Relaxed crystal structures

CrNiGe (Pnma), relaxed in r2SCAN:
{"group": "Pnma", "cell": {"a": 6.064, "b": 3.779, "c": 7.02}, "sites": [["Cr", "4c", 0.017, 0.25, 0.1779], ["Ni", "4c", 0.1546, 0.25, 0.5643], ["Ge", "4c", 0.7752, 0.25, 0.6227]]}

CoZnGe (Pnma), relaxed in r2SCAN:
{"group": "Pnma", "cell": {"a": 6.134, "b": 3.875, "c": 6.85}, "sites": [["Zn", "4c", 0.0354, 0.25, 0.1344], ["Co", "4c", 0.1568, 0.25, 0.517], ["Ge", "4c", 0.8041, 0.25, 0.6638]]}

CoZnGe (Imm2), relaxed in r2SCAN:
{"group": "Imm2", "cell": {"a": 3.914, "b": 11.456, "c": 5.641}, "sites": [["Co", "2a", 0, 0, 0], ["Co", "4d", 0, 0.3383, 0.5177], ["Ge", "2b", 0, 0.5, 0.772], ["Ge", "4d", 0, 0.1799, 0.7857], ["Zn", "2b", 0, 0.5, 0.2122], ["Zn", "4d", 0, 0.1619, 0.2929]]}

CoZnGe (Fddd), relaxed in r2SCAN:
{"group": "Fddd", "origin": 2, "cell": {"a": 4.944, "b": 8.723, "c": 15.297}, "sites": [["Co", "16g", 0.125, 0.125, 0.4918], ["Zn", "16g", 0.125, 0.125, 0.0246], ["Ge", "16f", 0.125, 0.4733, 0.125]]}

CoZnGe (Cmce), relaxed in r2SCAN:
{"group": "Cmce", "cell": {"a": 11.234, "b": 5.56, "c": 5.532}, "sites": [["Co", "8d", 0.1104, 0, 0], ["Ge", "8f", 0, 0.3348, 0.1638], ["Zn", "8e", 0.25, 0.2531, 0.25]]}

CoZnGe (F-43m), relaxed in r2SCAN:
{"group": "F-43m", "cell": {"a": 5.563}, "sites": [["Co", "4c", 0.25, 0.25, 0.25], ["Ge", "4a", 0, 0, 0], ["Zn", "4b", 0.5, 0.5, 0.5]]}

CoZnGe (Imm2), relaxed in r2SCAN:
{"group": "Imm2", "cell": {"a": 3.85, "b": 19.113, "c": 5.669}, "sites": [["Co", "2a", 0, 0, 0], ["Co", "4d", 0, 0.4, 0.4975], ["Co", "4d", 0, 0.1961, 0.9876], ["Ge", "2b", 0, 0.5, 0.753], ["Ge", "4d", 0, 0.0975, 0.7361], ["Ge", "4d", 0, 0.2926, 0.7243], ["Zn", "2b", 0, 0.5, 0.1982], ["Zn", "4d", 0, 0.1017, 0.296], ["Zn", "4d", 0, 0.3038, 0.2039]]}
